Relaxed surfaces of AlFe2Ta4 (P6/mmm)

Miller indices refer to the conventional cell with roughly a = 8.6 Å, c = 5.1 Å. A slab's termination, or an adsorbate's site, needn't be the most stable one. Unless it was free, the lattice is the bulk crystal's, which may come from another functional.

A (0001) slab (9 Al, 18 Fe and 36 Ta atoms, net moment 30.5 μB), relaxed in r2SCAN with the first 21 atoms held:
63
Lattice="8.5885 0 0 -4.2943 7.4379 0 0 0 28.9322" pbc="T T F"
Ta 0 0 12.557
Ta 4.294 2.479 12.569
Ta 0 4.959 12.569
Ta 2.832 0 13.822
Ta 5.756 0 13.822
Ta -1.416 2.453 13.822
Ta 1.416 2.453 13.822
Ta -2.878 4.985 13.822
Ta 2.878 4.985 13.822
Ta 0 0 15.086
Ta 4.294 2.479 15.075
Ta 0 4.959 15.075
Al 4.294 0 16.375
Fe 2.11 1.218 16.375
Fe 6.479 1.218 16.375
Fe 0 2.436 16.375
Al -2.147 3.719 16.375
Al 2.147 3.719 16.375
Fe 4.294 5.002 16.375
Fe -2.185 6.22 16.375
Fe 2.185 6.22 16.375
Ta 0 0 7.509
Ta 4.294 2.479 7.5
Ta 0 4.959 7.5
Ta 2.847 0 8.815
Ta 5.741 0 8.815
Ta -1.424 2.466 8.815
Ta 1.424 2.466 8.815
Ta -2.871 4.972 8.815
Ta 2.871 4.972 8.815
Ta 4.294 2.479 9.923
Ta 0 4.959 9.923
Ta 0 0 9.957
Al 4.294 0 11.292
Fe 2.107 1.216 11.291
Fe 6.482 1.216 11.291
Fe 0 2.432 11.291
Al -2.147 3.719 11.292
Al 2.147 3.719 11.292
Fe 4.294 5.005 11.291
Fe -2.188 6.222 11.291
Fe 2.188 6.222 11.291
Ta 0 0 17.682
Ta 4.294 2.479 17.704
Ta 0 4.959 17.704
Ta 2.847 0 18.865
Ta 5.742 0 18.865
Ta -1.423 2.465 18.865
Ta 1.423 2.465 18.865
Ta -2.871 4.972 18.865
Ta 2.871 4.972 18.865
Ta 0 0 20.272
Ta 4.294 2.479 20.315
Ta 0 4.959 20.315
Fe 2.129 1.229 21.192
Fe 6.46 1.229 21.192
Fe 0 2.458 21.192
Fe 4.294 4.98 21.192
Fe -2.166 6.209 21.192
Fe 2.166 6.209 21.192
Al 4.294 0 21.484
Al -2.147 3.719 21.484
Al 2.147 3.719 21.484

A (11-22) slab (15 Al, 30 Fe and 60 Ta atoms, net moment 59.8 μB), relaxed in r2SCAN with the first 30 atoms held:
105
Lattice="9.9922 0 0 0 14.8758 0 0 0 25.8739" pbc="T T F"
Ta 8.863 0 11.092
Ta 8.823 4.985 11.116
Ta 8.823 9.891 11.116
Fe 2.61 2.436 11.84
Al 2.61 7.438 11.84
Fe 2.61 12.44 11.84
Ta 6.35 0 12.587
Ta 6.389 4.985 12.563
Ta 6.389 9.891 12.563
Ta 3.269 0 12.947
Fe 0.797 1.218 12.918
Ta 8.247 2.479 12.917
Al 0.765 3.719 12.937
Ta 8.253 7.438 12.927
Al 0.765 11.157 12.937
Ta 8.247 12.396 12.917
Fe 0.797 13.658 12.918
Ta 3.275 4.959 12.957
Fe 0.732 6.22 12.956
Fe 0.732 8.656 12.956
Ta 3.275 9.917 12.957
Ta 5.132 2.453 13.311
Ta 5.172 7.438 13.287
Ta 5.132 12.423 13.311
Al 8.911 0 14.034
Fe 8.911 5.002 14.034
Fe 8.911 9.874 14.034
Ta 2.698 2.453 14.758
Ta 2.659 7.438 14.782
Ta 2.698 12.423 14.758
Al 0.208 7.411 7.573
Fe 0.309 12.452 7.643
Ta 3.73 0.002 8.434
Ta 3.797 9.886 8.448
Ta 0.684 0.049 8.499
Ta 5.455 2.534 8.539
Al 8.126 3.747 8.529
Ta 0.651 4.876 8.505
Ta 3.819 5.001 8.463
Ta 5.516 7.459 8.487
Ta 0.665 9.987 8.476
Al 8.156 11.15 8.495
Ta 5.464 12.352 8.532
Fe 8.243 6.23 8.691
Fe 8.243 8.637 8.682
Fe 8.411 13.635 8.741
Fe 8.358 1.277 8.76
Ta 2.605 7.437 9.008
Ta 2.657 2.459 9.11
Ta 2.607 12.423 9.052
Fe 6.256 5.017 9.586
Fe 6.273 9.874 9.567
Al 6.322 14.869 9.575
Ta 0.144 2.471 10.351
Ta 0.123 7.433 10.443
Ta 0.14 12.409 10.409
Ta 6.937 2.47 10.72
Ta 1.93 4.959 10.684
Ta 6.912 7.443 10.719
Fe 4.496 8.67 10.745
Ta 1.929 9.918 10.69
Ta 6.945 12.387 10.712
Ta 1.927 14.872 10.731
Fe 4.458 1.216 10.795
Al 4.489 3.719 10.829
Fe 4.498 6.212 10.752
Al 4.482 11.16 10.813
Fe 4.463 13.661 10.791
Fe 7.019 1.226 15.112
Al 7.03 3.715 15.051
Fe 7.057 6.219 15.07
Ta 9.597 7.441 15.143
Fe 7.058 8.653 15.081
Al 7.038 11.156 15.065
Fe 7.019 13.641 15.114
Ta 4.617 0.001 15.152
Ta 9.6 2.482 15.221
Ta 4.568 4.966 15.165
Ta 4.571 9.931 15.166
Ta 9.597 12.389 15.194
Ta 1.374 4.975 15.536
Ta 1.381 9.911 15.475
Ta 1.408 14.863 15.489
Fe 5.274 2.44 16.323
Al 5.201 7.447 16.294
Fe 5.261 12.442 16.339
Ta 8.854 4.992 16.748
Ta 8.905 9.886 16.812
Ta 8.864 14.856 16.826
Fe 3.319 1.215 17.13
Fe 3.17 6.176 17.137
Fe 3.122 8.691 17.142
Fe 3.283 13.654 17.077
Al 3.315 3.693 17.328
Ta 6.065 4.908 17.336
Ta 6.055 9.954 17.348
Ta 0.915 2.194 17.359
Ta 7.719 2.429 17.425
Ta 0.849 7.425 17.372
Ta 7.786 7.434 17.446
Al 3.347 11.17 17.387
Ta 0.843 12.433 17.41
Ta 7.74 12.413 17.446
Ta 6.03 14.86 17.387
Fe 1.213 9.922 18.197

A (10-11) slab (9 Al, 18 Fe and 36 Ta atoms, net moment 35.3 μB), relaxed in r2SCAN with the first 23 atoms held:
63
Lattice="8.5885 0 0 4.2943 9.0224 0 0 0 27.1745" pbc="T T F"
Ta 4.294 1.583 11.304
Fe 8.589 7.79 11.66
Ta 8.589 5.052 11.977
Ta 1.416 2.314 12.322
Ta 7.172 2.314 12.322
Fe 6.479 6.786 12.35
Fe 10.698 6.786 12.35
Ta 4.294 8.561 12.708
Al 4.294 5.781 13.039
Ta 4.294 3.001 13.37
Fe 6.479 4.777 13.728
Fe 10.698 4.777 13.728
Ta 2.878 0.226 13.756
Ta 5.71 0.226 13.756
Ta 8.589 6.511 14.101
Fe 8.589 3.773 14.418
Ta 8.589 0.958 14.774
Al 2.147 2.716 15.144
Al 6.441 2.716 15.144
Ta 5.756 7.227 15.144
Ta 11.421 7.227 15.144
Ta 4.294 4.474 15.514
Fe 4.294 1.658 15.87
Fe 8.589 5.337 7.807
Ta 8.589 1.996 7.854
Fe 2.074 4.058 8.301
Fe 6.514 4.058 8.301
Ta 4.294 5.633 8.409
Ta 5.607 8.508 8.361
Ta 11.57 8.508 8.361
Al 4.294 2.875 8.791
Ta 8.589 8.971 9.139
Fe 2.118 1.856 9.448
Fe 6.47 1.856 9.448
Ta 7.103 6.464 9.622
Ta 10.074 6.464 9.622
Ta 8.589 3.623 9.864
Fe 8.589 0.933 10.316
Ta 4.294 7.06 10.548
Ta 2.846 4.361 10.93
Ta 5.743 4.361 10.93
Al 6.451 8.885 10.99
Al 10.726 8.885 10.99
Ta 8.589 7.943 16.246
Fe 2.19 0.65 16.542
Fe 6.398 0.65 16.542
Ta 7.16 5.169 16.543
Ta 10.017 5.169 16.543
Ta 8.589 2.463 16.922
Al 4.294 8.608 17.13
Ta 4.294 5.886 17.617
Ta 2.819 3.075 17.868
Ta 5.77 3.075 17.868
Fe 6.485 7.685 17.994
Fe 10.693 7.685 17.994
Ta 4.294 0.573 18.37
Fe 8.589 6.624 18.665
Ta 8.589 3.967 18.969
Ta 1.348 1.038 19.068
Ta 7.24 1.038 19.068
Al 6.383 5.524 19.343
Al 10.794 5.524 19.343
Ta 4.294 7.574 19.612

A (10-10) slab (6 Al, 12 Fe and 24 Ta atoms, net moment 22.1 μB), relaxed in r2SCAN with the first 14 atoms held:
42
Lattice="5.107 0 0 0 8.5885 0 0 0 28.5361" pbc="T T F"
Fe 0 2.185 12.387
Fe 0 6.404 12.387
Ta 1.3 0 13.648
Ta 3.806 0 13.648
Ta 2.553 2.878 13.622
Fe 0 4.294 13.605
Ta 2.553 5.71 13.622
Al 0 2.147 14.888
Al 0 6.441 14.888
Ta 1.3 4.294 16.128
Ta 3.806 4.294 16.128
Fe 0 0 16.171
Ta 2.553 1.416 16.154
Ta 2.553 7.172 16.154
Al 0 2.15 7.466
Al 0 6.438 7.466
Fe 0 4.294 8.63
Ta 2.553 2.865 8.735
Ta 2.553 5.723 8.735
Ta 1.292 0 8.765
Ta 3.815 0 8.765
Fe 0 2.186 9.955
Fe 0 6.403 9.955
Ta 1.294 4.294 11.132
Ta 3.813 4.294 11.132
Al 0 0 11.193
Ta 2.553 1.471 11.152
Ta 2.553 7.118 11.152
Fe 0 2.096 17.399
Fe 0 6.492 17.399
Ta 1.291 0 18.597
Ta 3.816 0 18.597
Ta 2.553 2.823 18.639
Al 0 4.294 18.586
Ta 2.553 5.765 18.639
Fe 0 2.122 19.949
Fe 0 6.466 19.949
Ta 2.553 1.404 20.919
Ta 2.553 7.185 20.919
Ta 1.307 4.294 20.972
Ta 3.8 4.294 20.972
Fe 0 0 21.1

A (10-12) slab (15 Al, 30 Fe and 60 Ta atoms, net moment 53.2 μB), relaxed in r2SCAN with the first 42 atoms held:
105
Lattice="8.5885 0 0 0 15.728 0 0 0 27.3417" pbc="T T F"
Ta 0 7.584 11.43
Fe 2.185 11.503 11.46
Fe 6.404 11.503 11.46
Ta 4.294 15.464 11.475
Ta 2.832 2.487 11.855
Ta 5.756 2.487 11.855
Al 0 10.351 11.855
Ta 4.294 5.239 12.235
Fe 2.185 9.199 12.251
Fe 6.404 9.199 12.251
Ta 0 13.119 12.28
Fe 4.294 8.047 12.646
Ta 1.416 0.168 12.652
Ta 7.172 0.168 12.652
Ta 0 2.898 13.051
Al 2.147 6.834 13.063
Al 6.441 6.834 13.063
Ta 4.294 10.77 13.074
Fe 0 5.621 13.479
Ta 2.878 13.5 13.474
Ta 5.71 13.5 13.474
Ta 4.294 0.549 13.845
Fe 2.11 4.469 13.875
Fe 6.479 4.469 13.875
Ta 0 8.429 13.89
Al 4.294 3.317 14.27
Ta 1.462 11.181 14.27
Ta 7.126 11.181 14.27
Fe 2.11 2.165 14.666
Fe 6.479 2.165 14.666
Ta 4.294 6.084 14.695
Ta 0 13.932 14.65
Fe 0 1.013 15.061
Ta 2.878 8.861 15.067
Ta 5.71 8.861 15.067
Ta 0 3.735 15.489
Ta 4.294 11.591 15.467
Al 2.147 15.527 15.478
Al 6.441 15.527 15.478
Ta 1.416 6.466 15.889
Ta 7.172 6.466 15.889
Fe 4.294 14.314 15.895
Ta 0 11.066 7.613
Ta 1.325 14.223 8.122
Ta 7.264 14.223 8.122
Ta 0 1.107 8.25
Al 2.103 5.334 8.364
Al 6.485 5.334 8.364
Ta 4.294 8.518 8.394
Ta 2.786 11.924 8.848
Ta 5.803 11.924 8.848
Fe 0 4.087 8.86
Ta 0 6.99 8.961
Ta 4.294 14.462 8.977
Fe 2.092 2.904 9.137
Fe 6.497 2.904 9.137
Al 4.294 1.66 9.428
Ta 1.455 9.573 9.55
Ta 7.133 9.573 9.55
Fe 2.109 0.492 9.771
Fe 6.48 0.492 9.771
Ta 4.294 4.45 9.758
Ta 0 12.253 9.795
Fe 0 15.089 10.346
Ta 2.846 7.206 10.351
Ta 5.743 7.206 10.351
Ta 4.294 9.899 10.541
Ta 0 2.046 10.654
Al 2.155 13.897 10.731
Al 6.433 13.897 10.731
Fe 4.294 12.659 11.046
Ta 1.415 4.842 11.105
Ta 7.174 4.842 11.105
Ta 0 9.269 16.288
Fe 2.189 13.154 16.253
Fe 6.399 13.154 16.253
Ta 4.294 1.39 16.359
Ta 2.846 4.08 16.623
Ta 5.742 4.08 16.623
Al 0 11.996 16.567
Ta 0 14.785 17.115
Ta 4.294 6.933 17.18
Fe 2.191 10.89 17.153
Fe 6.397 10.89 17.153
Fe 4.294 9.713 17.396
Ta 1.445 1.708 17.453
Ta 7.144 1.708 17.453
Al 2.141 8.517 17.931
Al 6.448 8.517 17.931
Ta 0 4.513 18.003
Ta 4.294 12.562 18.003
Fe 0 7.201 18.06
Ta 2.841 15.074 18.153
Ta 5.747 15.074 18.153
Fe 2.141 6.016 18.446
Fe 6.448 6.016 18.446
Ta 0 10.274 18.675
Ta 4.294 2.047 18.812
Ta 1.35 12.845 18.837
Ta 7.238 12.845 18.837
Al 4.294 4.839 19.036
Fe 2.145 3.565 19.153
Fe 6.443 3.565 19.153
Fe 0 2.384 19.537
Ta 0 15.548 19.481

A (11-21) slab (12 Al, 24 Fe and 48 Ta atoms, net moment 43.6 μB), relaxed in r2SCAN with the first 30 atoms held:
84
Lattice="9.9922 0 0 -1.0809 9.9336 0 0 0 27.2693" pbc="T T F"
Al 0.765 0.852 11.574
Fe 7.034 4.192 11.574
Fe 3.407 7.446 11.574
Ta 2.698 3.008 12.098
Ta 8.96 6.314 12.133
Ta 5.308 9.59 12.133
Ta 9.576 3.249 12.411
Ta 5.879 6.553 12.403
Ta 2.194 9.871 12.411
Fe 8.911 0.619 13.246
Al 7.066 2.307 13.217
Fe 5.22 3.995 13.188
Fe 3.407 5.622 13.188
Al 1.529 7.274 13.217
Fe -0.348 8.926 13.246
Ta 4.556 1.365 14.023
Ta 0.865 4.677 14.023
Ta 7.172 7.994 14.031
Ta 1.441 1.607 14.336
Ta 7.743 4.958 14.301
Ta 4.091 8.233 14.301
Fe 7.098 0.422 14.86
Al 3.375 3.762 14.86
Fe -0.348 7.102 14.86
Ta 8.999 2.566 15.42
Ta 5.308 5.917 15.385
Ta 1.578 9.224 15.42
Ta 5.885 2.847 15.697
Ta 2.194 6.158 15.697
Ta 8.489 9.463 15.69
Ta 1.743 1.943 7.59
Ta 8.043 5.288 7.554
Ta 4.387 8.568 7.554
Ta 8.943 2.517 8.005
Ta 5.211 5.809 7.958
Ta 1.534 9.163 8.005
Al 7.126 7.944 8.078
Fe 4.463 1.276 8.234
Fe 0.785 4.575 8.234
Ta 0.086 0.096 8.908
Ta 6.408 3.467 8.947
Ta 2.753 6.745 8.947
Ta 6.933 0.35 9.006
Ta 3.256 3.629 9.035
Ta -0.402 6.93 9.006
Fe 2.648 1.088 9.913
Fe 0.795 2.75 9.913
Fe 7.061 6.07 9.929
Fe 5.27 7.676 9.929
Al 8.925 4.421 9.994
Al 3.429 9.351 9.994
Ta 8.218 1.743 10.717
Ta 4.539 5.059 10.744
Ta 0.844 8.359 10.717
Ta 5.148 2.067 11.005
Ta 1.498 5.341 11.005
Ta 7.744 8.632 10.988
Al 5.198 0.201 16.474
Fe 3.329 1.877 16.51
Fe 1.506 3.512 16.51
Al -0.362 5.19 16.474
Fe 7.784 6.877 16.498
Fe 5.994 8.482 16.498
Ta 0.916 1.021 17.339
Ta 7.166 4.316 17.396
Ta 3.516 7.591 17.396
Ta 7.716 1.154 17.531
Ta 4.017 4.477 17.502
Ta 0.312 7.795 17.531
Fe 3.361 0.073 18.257
Fe -0.291 3.349 18.257
Al 5.975 6.66 18.328
Ta 5.179 2.102 18.513
Ta 1.529 5.376 18.513
Ta 7.878 8.781 18.517
Ta 2.354 2.625 18.994
Ta 8.654 5.939 18.962
Ta 4.968 9.245 18.962
Fe 5.609 4.409 19.537
Fe 3.776 6.053 19.537
Fe 9.568 1.38 19.555
Fe 0.337 9.662 19.555
Al 7.663 2.999 19.76
Al 2.153 7.942 19.76

A (30-31) slab (15 Al, 30 Fe and 60 Ta atoms, net moment 55 μB), relaxed in r2SCAN with the first 30 atoms held:
105
Lattice="8.5885 0 0 4.2943 17.031 0 0 0 26.0128" pbc="T T F"
Ta 4.294 2.342 11.343
Ta 8.589 8.029 11.348
Ta 4.294 13.695 11.343
Fe 8.589 3.53 11.872
Al 4.294 9.188 11.911
Fe 8.589 14.846 11.95
Ta 4.294 4.681 12.479
Ta 8.589 10.348 12.474
Ta 4.294 16.035 12.479
Ta 2.878 0.12 13.05
Ta 5.71 0.12 13.05
Al 2.147 2.97 13.026
Al 6.441 2.97 13.026
Ta 7.172 5.82 13.002
Ta 10.005 5.82 13.002
Fe 6.479 8.656 13.006
Fe 10.698 8.656 13.006
Ta 5.756 11.486 13.026
Ta 11.421 11.486 13.026
Fe 6.479 14.315 13.045
Fe 10.698 14.315 13.045
Ta 8.589 1.259 13.573
Ta 4.294 6.936 13.573
Ta 8.589 12.623 13.578
Fe 8.589 8.125 14.102
Al 4.294 13.783 14.141
Fe 4.294 2.41 14.18
Ta 8.589 3.599 14.709
Ta 4.294 9.276 14.709
Ta 8.589 14.942 14.704
Al 4.294 0.221 7.461
Fe 8.589 5.983 7.602
Ta 4.294 6.724 8.113
Ta 8.589 0.902 8.221
Ta 8.589 12.263 8.285
Al 6.309 10.856 8.43
Al 10.868 10.856 8.43
Fe 2.082 5.257 8.61
Fe 6.507 5.257 8.61
Fe 6.459 16.539 8.57
Fe 10.718 16.539 8.57
Ta 2.821 2.291 8.688
Ta 5.768 2.291 8.688
Ta 7.148 8.012 8.692
Ta 10.029 8.012 8.692
Ta 5.743 13.784 8.717
Ta 11.434 13.784 8.717
Ta 8.589 3.36 9.109
Ta 8.589 14.724 9.084
Ta 4.294 8.988 9.163
Fe 8.589 10.228 9.6
Fe 4.294 15.946 9.64
Al 4.294 4.57 9.677
Ta 4.294 0.059 10.239
Ta 4.294 11.43 10.226
Ta 8.589 5.727 10.269
Ta 1.436 1.242 10.793
Ta 7.152 1.242 10.793
Fe 2.107 4.063 10.753
Fe 6.482 4.063 10.753
Ta 2.84 6.898 10.79
Ta 5.748 6.898 10.79
Fe 6.483 9.758 10.776
Fe 10.694 9.758 10.776
Ta 7.14 12.572 10.77
Ta 10.037 12.572 10.77
Al 6.455 15.421 10.828
Al 10.722 15.421 10.828
Al 2.128 7.536 15.225
Al 6.46 7.536 15.225
Fe 2.178 1.871 15.292
Fe 6.41 1.871 15.292
Ta 2.854 4.691 15.276
Ta 5.734 4.691 15.276
Ta 7.138 10.409 15.266
Ta 10.039 10.409 15.266
Fe 6.481 13.215 15.268
Fe 10.696 13.215 15.268
Ta 5.749 16.065 15.256
Ta 11.428 16.065 15.256
Ta 4.294 0.206 15.781
Ta 4.294 11.54 15.835
Ta 8.589 5.848 15.913
Al 8.589 1.345 16.365
Fe 4.294 7.046 16.429
Fe 8.589 12.755 16.45
Ta 4.294 2.561 16.943
Ta 8.589 8.301 16.912
Ta 4.294 13.987 16.887
Ta 1.493 3.579 17.331
Ta 7.096 3.579 17.331
Ta 2.83 9.211 17.324
Ta 5.758 9.211 17.324
Fe 2.211 0.665 17.433
Fe 6.377 0.665 17.433
Ta 7.149 14.959 17.361
Ta 10.028 14.959 17.361
Fe 2.121 6.4 17.478
Fe 6.468 6.4 17.478
Al 6.318 12.119 17.614
Al 10.859 12.119 17.614
Ta 4.294 4.998 17.826
Ta 8.589 10.691 17.774
Ta 4.294 16.244 17.952
Fe 8.589 16.979 18.457

A (20-21) slab (12 Al, 24 Fe and 48 Ta atoms, net moment 45.7 μB), relaxed in r2SCAN with the first 32 atoms held:
84
Lattice="8.5885 0 0 4.2943 12.6352 0 0 0 27.8573" pbc="T T F"
Ta 8.589 11.343 11.667
Ta 2.878 3.258 11.946
Ta 5.71 3.258 11.946
Ta 4.294 7.849 12.189
Al 2.147 6.068 12.425
Al 6.441 6.068 12.425
Al 4.294 12.385 12.425
Ta 8.589 4.287 12.662
Ta 7.172 8.877 12.905
Ta 10.005 8.877 12.905
Ta 4.294 0.792 13.184
Fe 6.479 11.668 13.41
Fe 10.698 11.668 13.41
Fe 4.294 5.312 13.463
Ta 4.294 9.874 13.664
Ta 1.462 1.814 13.929
Ta 7.126 1.814 13.929
Ta 8.589 6.389 14.193
Fe 2.185 4.595 14.447
Fe 6.404 4.595 14.447
Fe 8.589 10.951 14.395
Ta 4.294 2.837 14.673
Ta 2.878 7.386 14.952
Ta 5.71 7.386 14.952
Ta 4.294 11.977 15.195
Al 8.589 3.878 15.432
Al 6.441 10.196 15.432
Al 10.736 10.196 15.432
Ta 8.589 8.415 15.668
Ta 2.878 0.37 15.911
Ta 5.71 0.37 15.911
Ta 4.294 4.92 16.19
Fe 8.589 9.875 7.602
Ta 2.935 6.248 8.233
Ta 5.654 6.248 8.233
Ta 4.294 10.639 8.272
Fe 6.509 9.062 8.5
Fe 10.669 9.062 8.5
Ta 8.589 7.01 8.671
Ta 7.166 11.766 9.039
Ta 10.011 11.766 9.039
Ta 4.294 3.666 9.116
Al 2.084 2.028 9.336
Al 6.504 2.028 9.336
Al 4.294 8.3 9.506
Ta 8.588 0.064 9.671
Ta 7.106 4.812 9.98
Ta 10.071 4.812 9.98
Ta 8.589 9.255 10.193
Fe 4.294 1.208 10.314
Fe 6.469 7.559 10.422
Fe 10.708 7.559 10.422
Ta 4.294 5.678 10.7
Ta 5.757 10.363 10.939
Ta 11.421 10.363 10.939
Ta 8.589 2.252 11.156
Fe 2.189 0.502 11.415
Fe 6.399 0.502 11.415
Fe 8.589 6.812 11.367
Fe 2.193 3.118 16.43
Fe 6.396 3.118 16.43
Fe 4.294 9.418 16.437
Ta 8.589 1.391 16.658
Ta 7.128 5.92 16.925
Ta 10.049 5.92 16.925
Ta 8.589 10.583 17.178
Fe 4.294 2.412 17.493
Fe 6.399 8.782 17.506
Fe 10.778 8.782 17.505
Ta 4.294 7.008 17.661
Ta 5.728 11.435 17.827
Ta 11.449 11.436 17.827
Ta 8.589 3.56 18.164
Ta 4.294 0.203 18.443
Al 8.589 8.04 18.429
Al 2.015 1.602 18.542
Al 6.574 1.602 18.542
Ta 2.853 4.404 18.78
Ta 5.736 4.405 18.78
Ta 4.294 9.254 19.047
Fe 6.35 7.05 19.261
Fe 10.827 7.049 19.261
Ta 8.588 5.623 19.546
Fe 4.294 6.104 20.203

A (21-31) slab (15 Al, 30 Fe and 60 Ta atoms, net moment 54.4 μB), relaxed in r2SCAN with the first 37 atoms held:
105
Lattice="9.9922 0 0 1.5293 13.257 0 0 0 27.0201" pbc="T T F"
Ta 9.576 4.985 11.361
Fe 3.407 7.476 11.526
Ta 7.172 9.984 11.754
Fe 5.22 5.9 11.929
Ta 6.389 1.436 11.983
Ta 4.091 10.282 11.956
Fe 6.017 12.477 11.972
Ta 3.275 1.777 12.182
Al 7.066 4.272 12.376
Ta 0.865 6.768 12.569
Fe 8.911 2.644 12.822
Ta 7.743 7.109 12.768
Fe 9.644 9.325 12.779
Ta 1.578 11.519 12.795
Ta 8.489 11.818 12.997
Fe 0.732 1.068 13.225
Ta 4.556 3.56 13.39
Ta 1.441 3.871 13.633
Al 3.375 6.089 13.607
Ta 5.308 8.307 13.581
Al 4.139 12.718 13.607
Ta 2.194 8.618 13.824
Fe 6.017 11.11 13.989
Ta 8.253 0.36 14.217
Ta 5.172 0.659 14.419
Fe 7.098 2.853 14.435
Ta 8.999 5.069 14.445
Fe 7.83 9.534 14.392
Ta 5.885 5.41 14.645
Al 9.676 7.906 14.838
Ta 3.475 10.401 15.032
Ta 10.353 10.742 15.231
Fe 2.262 12.959 15.242
Ta 2.659 1.896 15.258
Fe 1.529 6.278 15.285
Ta 9.57 2.194 15.46
Fe 3.343 4.702 15.688
Al 3.526 10.478 7.498
Fe 4.578 1.957 7.832
Ta 6.848 12.534 7.795
Fe 5.421 8.858 8.027
Ta 4.074 13.214 8.127
Ta 3.306 4.231 8.244
Ta 6.473 4.403 8.205
Fe 7.196 7.254 8.36
Ta 10.643 9.307 8.549
Al 9.652 12.091 8.457
Al 9.085 5.591 8.631
Ta 10.082 1.126 8.815
Ta 6.858 1.282 8.905
Ta 7.764 9.941 8.852
Fe 0.859 3.884 9.129
Ta 4.542 6.292 9.266
Fe 3.374 8.835 9.403
Fe 2.612 2.257 9.475
Ta 1.587 6.697 9.586
Ta 5.308 11.152 9.622
Ta 2.106 11.394 9.599
Al 4.453 0.66 9.999
Ta 8.244 3.095 10.063
Ta 5.161 3.457 10.327
Fe 7.051 5.695 10.254
Fe 7.854 12.302 10.331
Ta 9.022 7.922 10.385
Ta 5.845 8.165 10.545
Fe 9.654 10.717 10.699
Ta 3.426 13.155 10.93
Ta 8.831 0.222 11.102
Ta 2.699 4.691 11.125
Al 1.554 9.12 11.14
Al 0.766 2.454 11.18
Ta 7.175 7.191 15.89
Al 5.986 9.725 16.038
Al 5.205 3.061 16.065
Ta 4.05 7.482 16.088
Ta 7.9 11.963 16.108
Ta 4.856 12.299 16.298
Fe 7.068 1.461 16.52
Ta 0.919 3.999 16.677
Ta 7.738 4.26 16.815
Ta 1.595 8.725 16.892
Fe 10.408 13.147 16.886
Fe 9.705 6.476 16.971
Ta 8.505 9.074 17.159
Al 2.278 11.516 17.204
Ta 1.454 1.026 17.63
Ta 5.178 5.492 17.634
Ta 4.562 0.845 17.658
Fe 4.14 9.922 17.729
Fe 3.395 3.321 17.792
Ta 2.223 5.879 17.953
Fe 5.9 8.279 18.09
Ta 9.85 10.906 18.296
Ta 8.997 2.214 18.364
Ta 6.643 11.103 18.395
Ta 6.19 2.893 18.619
Al 7.68 6.56 18.604
Al 7.024 0.097 18.754
Fe 9.589 4.882 18.853
Ta 10.288 7.773 19.019
Ta 3.44 7.949 18.975
Ta 4.145 12.148 19.078
Fe 1.364 3.265 19.19
Fe 2.148 10.215 19.372
Ta 11.364 12.834 19.423
